Relaxed structures: P63/mmc NiSb(10-11) on Pm-3m TmMg(100)

3 cells of NiSb(10-11) on 5 of TmMg(100), with [01-1-1] along [012]; the film is strained by +0.6% and −3.6% in the plane and +1.5% along its normal. The learned potential PET-MAD placed the film on the substrate, for up to three pairs of terminations. DFT then relaxed up to 6 Å on each side of the interface, with the rest of the substrate held and the rest of the film rigid, and the same atoms of each slab alone.

The interface (20 Mg, 30 Ni, 30 Sb and 20 Tm atoms), relaxed in r2SCAN+rVV10:
100
Lattice="3.7361 7.4722 0 -7.4722 3.7361 0 0 0 40.96" pbc="T T F"
Mg -1.868 1.868 6.513
Mg -5.604 5.604 6.513
Mg -1.868 5.604 6.513
Mg 1.868 5.604 6.513
Mg -1.868 9.341 6.513
Tm -0.002 0 8.509
Tm -3.738 3.736 8.509
Tm -0.002 3.737 8.509
Tm -3.738 7.473 8.509
Tm -0.002 7.473 8.509
Mg -1.867 1.868 10.457
Mg -5.603 5.604 10.457
Mg -1.867 5.604 10.457
Mg 1.87 5.604 10.457
Mg -1.867 9.34 10.457
Tm 0 0 12.367
Tm -3.736 3.736 12.367
Tm 0 3.736 12.367
Tm -3.736 7.472 12.367
Tm 0 7.472 12.367
Mg -1.868 1.868 14.236
Mg -5.604 5.604 14.236
Mg -1.868 5.604 14.236
Mg 1.868 5.604 14.236
Mg -1.868 9.34 14.236
Tm 0.025 7.474 15.986
Tm -0.043 3.744 16.072
Tm -3.753 7.467 16.072
Tm -3.682 11.163 16.131
Tm -3.757 3.794 16.16
Mg 1.799 5.595 17.924
Mg -1.839 1.847 17.967
Mg -5.756 5.69 18.182
Mg -1.805 5.746 18.179
Mg -1.703 9.194 18.163
Tm -3.496 11.035 20.02
Tm -3.931 7.527 20.055
Tm 0.342 7.474 20.148
Tm -0.264 3.768 20.213
Tm -3.809 3.899 20.162
Ni -1.849 6.093 20.796
Ni -1.694 8.989 20.799
Ni -5.919 5.532 21.107
Sb -2.532 2.102 22.258
Sb 2.349 5.816 22.285
Ni -0.4 0.743 22.646
Sb -3.828 5.849 22.586
Ni -1.667 4.443 22.705
Ni -2.921 8.244 22.738
Sb -5.744 3.172 22.767
Sb -0.806 6.85 22.936
Sb 0.471 3.117 23.007
Ni 1.339 7.572 23.997
Ni -3.675 3.781 24.08
Ni -4.886 7.621 24.14
Sb -0.309 0.797 25.295
Sb -1.547 4.527 25.318
Sb -2.76 8.303 25.33
Ni -5.591 3.216 25.545
Ni 0.653 3.186 25.576
Ni -0.586 6.924 25.552
Sb -3.405 1.837 25.737
Sb -4.655 5.57 25.788
Sb 1.572 5.598 25.769
Ni -1.3 2.546 26.976
Ni -2.545 6.282 26.976
Ni -3.791 10.019 26.976
Sb -5.406 3.253 28.176
Sb 0.821 3.253 28.176
Sb -0.425 6.99 28.176
Ni -3.244 1.898 28.408
Ni -4.489 5.634 28.408
Ni 1.738 5.634 28.408
Sb -1.08 0.544 28.641
Sb -2.326 4.28 28.641
Sb -3.571 8.016 28.641
Ni -6.423 4.991 29.818
Ni -0.196 4.991 29.818
Ni -1.441 8.727 29.818
Sb -3.065 1.958 31.065
Sb -4.311 5.694 31.065
Sb 1.916 5.694 31.065
Ni -0.881 0.612 31.262
Ni -2.127 4.348 31.262
Ni -3.372 8.084 31.262
Sb 0.024 2.989 31.451
Sb -1.222 6.725 31.451
Sb -2.467 10.461 31.451
Ni -4.06 3.702 32.685
Ni -5.305 7.438 32.685
Ni 0.922 7.438 32.685
Sb -0.689 0.668 33.931
Ni 0.143 3.021 33.914
Sb -1.935 4.404 33.931
Ni -1.102 6.757 33.914
Sb -3.18 8.14 33.931
Ni -2.348 10.493 33.914
Sb -5.18 5.402 34.391
Sb 1.047 5.402 34.391
Sb -0.198 9.139 34.391

The strained slab of P63/mmc NiSb(10-11) alone (30 Ni and 30 Sb atoms), relaxed in r2SCAN+rVV10:
60
Lattice="3.7361 7.4722 0 -7.4722 3.7361 0 0 0 25.92" pbc="T T F"
Ni -5.917 5.174 6.539
Ni 0.31 5.175 6.539
Ni -0.936 8.911 6.539
Sb -2.505 2.161 7.327
Sb -3.751 5.897 7.328
Sb 2.477 5.897 7.327
Ni -0.431 0.776 7.836
Ni -1.676 4.512 7.836
Ni -2.922 8.248 7.837
Sb -5.757 3.152 7.851
Sb 0.47 3.152 7.851
Sb -0.776 6.888 7.851
Ni -3.639 3.86 9.105
Ni -4.885 7.596 9.105
Ni 1.342 7.596 9.105
Sb -0.286 0.826 10.35
Sb -1.531 4.562 10.35
Sb -2.777 8.298 10.35
Ni -5.579 3.212 10.509
Ni 0.648 3.212 10.509
Ni -0.597 6.949 10.509
Sb -3.396 1.865 10.707
Sb -4.641 5.601 10.707
Sb 1.586 5.601 10.707
Ni -1.291 2.566 11.954
Ni -2.537 6.302 11.954
Ni -3.782 10.039 11.954
Sb -5.398 3.273 13.154
Sb 0.829 3.273 13.154
Sb -0.416 7.01 13.154
Ni -3.235 1.918 13.387
Ni -4.481 5.654 13.387
Ni 1.746 5.654 13.387
Sb -1.072 0.564 13.619
Sb -2.317 4.3 13.619
Sb -3.563 8.036 13.619
Ni -6.414 5.011 14.796
Ni -0.188 5.011 14.796
Ni -1.433 8.747 14.796
Sb -3.057 1.978 16.043
Sb -4.302 5.714 16.043
Sb 1.925 5.714 16.043
Ni -0.873 0.631 16.24
Ni -2.118 4.367 16.24
Ni -3.364 8.104 16.24
Sb 0.032 3.009 16.429
Sb -1.213 6.745 16.429
Sb -2.459 10.481 16.429
Ni -4.051 3.722 17.663
Ni -5.297 7.458 17.663
Ni 0.93 7.458 17.663
Sb -0.681 0.688 18.909
Ni -6.075 3.041 18.893
Ni 0.152 3.041 18.893
Sb -1.926 4.424 18.909
Ni -1.094 6.777 18.893
Sb -3.172 8.16 18.909
Sb -5.172 5.422 19.369
Sb 1.055 5.422 19.369
Sb -0.19 9.159 19.369

The interface (20 Mg, 30 Ni, 30 Sb and 20 Tm atoms), relaxed in r2SCAN+rVV10:
100
Lattice="3.7361 7.4722 0 -7.4722 3.7361 0 0 0 43.2" pbc="T T F"
Mg -1.868 1.868 7.341
Mg -5.604 5.604 7.341
Mg -1.868 5.604 7.341
Mg 1.868 5.604 7.341
Mg -1.868 9.341 7.341
Tm -0.002 0 9.337
Tm -3.738 3.736 9.337
Tm -0.002 3.737 9.337
Tm -3.738 7.473 9.337
Tm -0.002 7.473 9.337
Mg -1.867 1.868 11.285
Mg -5.603 5.604 11.285
Mg -1.867 5.604 11.285
Mg 1.87 5.604 11.285
Mg -1.867 9.34 11.285
Tm 0 0 13.196
Tm -3.736 3.736 13.196
Tm 0 3.736 13.196
Tm -3.736 7.472 13.196
Tm 0 7.472 13.196
Mg -1.868 1.868 15.064
Mg -5.604 5.604 15.064
Mg -1.868 5.604 15.064
Mg 1.868 5.604 15.064
Mg -1.868 9.34 15.064
Tm -3.747 7.471 16.787
Tm -3.805 3.732 16.894
Tm 0.038 3.752 16.909
Tm -0.015 0.024 16.982
Tm 0.076 7.42 16.958
Mg -1.959 5.58 18.63
Mg -1.916 9.247 18.682
Mg -1.896 1.985 18.754
Mg 2.028 5.392 18.936
Mg -5.533 5.746 18.854
Tm 0.264 7.327 20.639
Tm -0.022 0.317 20.816
Tm -4.055 3.336 20.81
Tm -3.299 7.374 20.798
Tm -0.638 4.042 20.967
Sb 1.903 5.274 22.257
Sb -4.537 5.343 22.906
Sb 0.612 9.029 22.996
Sb -1.468 6.287 23.145
Ni -2.332 3.935 23.207
Ni 2.62 7.493 23.24
Sb -2.622 9.944 23.151
Ni -3.631 7.668 23.346
Sb -0.203 2.391 23.367
Ni -4.383 3.233 24.536
Ni 0.548 6.982 24.545
Ni -5.614 6.905 24.61
Sb -2.253 3.925 25.799
Sb 2.706 7.603 25.795
Sb -3.515 7.66 25.855
Ni -0.091 2.539 26.025
Ni -1.322 6.31 26.019
Ni -2.568 10.046 26.012
Sb -5.386 4.931 26.244
Sb 0.853 4.951 26.16
Sb -0.415 8.694 26.216
Ni -2.038 1.901 27.431
Ni -3.268 5.65 27.45
Ni -4.52 9.38 27.471
Sb 0.095 2.616 28.636
Sb -1.15 6.353 28.636
Sb -2.395 10.089 28.636
Ni -5.214 4.997 28.869
Ni 1.013 4.997 28.869
Ni -0.233 8.733 28.869
Sb -3.051 3.643 29.101
Sb -4.296 7.379 29.101
Sb 1.93 7.379 29.101
Ni -7.158 4.35 30.302
Ni -0.931 4.35 30.302
Ni -2.176 8.086 30.302
Sb -5.037 5.057 31.511
Sb 1.189 5.057 31.511
Sb -0.056 8.793 31.511
Ni -2.871 3.703 31.727
Ni -4.116 7.439 31.727
Ni 2.111 7.439 31.727
Sb -0.697 2.353 31.908
Sb -1.942 6.089 31.908
Sb -3.188 9.825 31.908
Ni -4.803 3.06 33.136
Ni 1.424 3.06 33.136
Ni 0.178 6.796 33.136
Ni -0.528 2.404 34.437
Sb -2.677 3.763 34.367
Ni -1.773 6.14 34.437
Sb -3.923 7.499 34.367
Sb 2.304 7.499 34.367
Ni -3.018 9.876 34.437
Sb -5.931 4.756 34.905
Sb 0.296 4.756 34.905
Sb -0.949 8.492 34.905
Ni -2.531 1.736 35.708
Ni -3.777 5.472 35.708
Ni 2.45 5.472 35.708

The strained slab of P63/mmc NiSb(10-11) alone (30 Ni and 30 Sb atoms), relaxed in r2SCAN+rVV10:
60
Lattice="3.7361 7.4722 0 -7.4722 3.7361 0 0 0 25.92" pbc="T T F"
Sb -4.473 5.237 6.561
Sb 1.754 5.237 6.561
Sb 0.509 8.973 6.561
Sb -0.236 2.497 6.972
Ni -2.321 3.877 7.039
Sb -1.482 6.233 6.972
Ni -3.567 7.613 7.039
Ni 2.66 7.613 7.039
Sb -2.727 9.969 6.972
Ni -4.365 3.198 8.229
Ni -5.611 6.934 8.229
Ni 0.616 6.934 8.229
Sb -2.246 3.904 9.5
Sb -3.491 7.64 9.5
Sb 2.736 7.64 9.5
Ni -0.082 2.549 9.657
Ni -1.327 6.285 9.657
Ni -2.573 10.021 9.657
Sb -5.355 4.943 9.838
Sb 0.872 4.943 9.838
Sb -0.373 8.679 9.838
Ni -2.015 1.906 11.129
Ni -3.26 5.642 11.128
Ni -4.506 9.378 11.128
Sb 0.114 2.615 12.301
Sb -1.132 6.351 12.301
Sb -2.377 10.087 12.301
Ni -5.196 4.996 12.533
Ni 1.031 4.996 12.533
Ni -0.214 8.732 12.533
Sb -3.033 3.642 12.766
Sb -4.278 7.378 12.766
Sb 1.949 7.378 12.766
Ni -7.139 4.348 13.966
Ni -0.912 4.348 13.966
Ni -2.158 8.084 13.966
Sb -5.019 5.056 15.175
Sb 1.208 5.056 15.175
Sb -0.037 8.792 15.175
Ni -2.852 3.702 15.391
Ni -4.098 7.438 15.391
Ni 2.129 7.438 15.391
Sb -0.678 2.351 15.573
Sb -1.924 6.087 15.573
Sb -3.169 9.823 15.573
Ni -4.785 3.058 16.801
Ni 1.442 3.058 16.801
Ni 0.197 6.794 16.801
Sb -2.659 3.761 18.031
Sb -3.904 7.498 18.031
Sb 2.323 7.498 18.031
Ni -0.509 2.402 18.101
Ni -1.754 6.138 18.101
Ni -3 9.874 18.101
Sb -5.912 4.755 18.57
Sb 0.314 4.755 18.57
Sb -0.931 8.491 18.57
Ni -2.513 1.735 19.372
Ni -3.758 5.471 19.372
Ni 2.469 5.471 19.372

The interface (20 Mg, 30 Ni, 30 Sb and 20 Tm atoms), relaxed in r2SCAN+rVV10:
100
Lattice="3.7361 7.4722 0 -7.4722 3.7361 0 0 0 40.96" pbc="T T F"
Tm -0.003 0.002 6.681
Tm -3.739 3.739 6.681
Tm -0.003 3.739 6.681
Tm -3.739 7.475 6.681
Tm -0.003 7.475 6.681
Mg -1.869 1.871 8.561
Mg -5.605 5.608 8.561
Mg -1.869 5.608 8.561
Mg 1.867 5.608 8.561
Mg -1.869 9.344 8.561
Tm -3.742 3.738 10.495
Tm -0.006 3.738 10.495
Tm -3.742 7.474 10.495
Tm -0.006 7.474 10.495
Tm 3.73 7.474 10.495
Mg -1.868 1.868 12.437
Mg -5.604 5.604 12.437
Mg -1.868 5.604 12.437
Mg 1.868 5.604 12.437
Mg -1.868 9.34 12.437
Tm 0 0 14.305
Tm -3.736 3.736 14.305
Tm 0 3.736 14.305
Tm -3.736 7.472 14.305
Tm 0 7.472 14.305
Mg -1.898 1.937 16.201
Mg -1.968 5.474 16.18
Mg -5.579 5.573 16.232
Mg 1.927 5.56 16.179
Mg -1.84 9.469 16.24
Tm -0.014 7.433 17.74
Tm -3.696 7.403 18.024
Tm -7.396 3.805 18.148
Tm -0.16 3.793 18.154
Tm -3.417 4.292 19.621
Mg 2.087 5.604 20.001
Mg -1.881 9.18 19.98
Mg -2.076 1.347 20.085
Mg -0.982 6.066 20.226
Mg -6.001 6.036 20.269
Ni -3.368 6.987 20.547
Ni -1.044 3.536 20.922
Ni -3.646 11.043 20.974
Sb -5.274 4.095 22.273
Sb -0.29 7.926 22.302
Ni -3.086 2.805 22.446
Sb 0.918 4.215 22.4
Ni -4.427 6.508 22.603
Ni 1.893 6.593 22.575
Sb -3.467 8.898 22.575
Sb -0.919 1.496 22.718
Sb -2.256 5.193 22.658
Ni -1.375 9.606 23.922
Ni -6.331 5.881 24.012
Ni -0.145 5.925 23.951
Sb -2.986 2.862 25.127
Sb -4.216 6.601 25.178
Sb 1.999 6.61 25.167
Ni -0.811 1.523 25.4
Ni -2.057 5.242 25.4
Ni -3.305 8.983 25.39
Sb -6.116 3.872 25.607
Sb 0.105 3.911 25.618
Sb -1.135 7.638 25.609
Ni -4.006 4.602 26.816
Ni 2.221 4.602 26.816
Ni 0.976 8.338 26.816
Sb -0.64 1.573 28.016
Sb -1.885 5.309 28.016
Sb -3.131 9.045 28.016
Ni -5.949 3.954 28.248
Ni 0.277 3.954 28.248
Ni -0.968 7.69 28.248
Sb -3.786 2.6 28.481
Sb -5.032 6.336 28.481
Sb 1.195 6.336 28.481
Ni -1.656 3.31 29.658
Ni -2.902 7.046 29.658
Ni 3.325 7.046 29.658
Sb -5.771 4.014 30.905
Sb 0.456 4.014 30.905
Sb -0.79 7.75 30.905
Ni -3.587 2.667 31.102
Ni -4.833 6.403 31.102
Ni 1.394 6.403 31.102
Sb -1.437 1.308 31.291
Sb -2.682 5.045 31.291
Sb -3.927 8.781 31.291
Ni 0.707 2.022 32.525
Ni -0.539 5.758 32.525
Ni -1.784 9.494 32.525
Ni -1.318 1.341 33.755
Sb -3.395 2.724 33.771
Ni -2.563 5.077 33.755
Sb -4.641 6.46 33.771
Sb 1.586 6.46 33.771
Ni -3.808 8.813 33.755
Sb -6.641 3.722 34.231
Sb -0.414 3.722 34.231
Sb -1.659 7.458 34.231
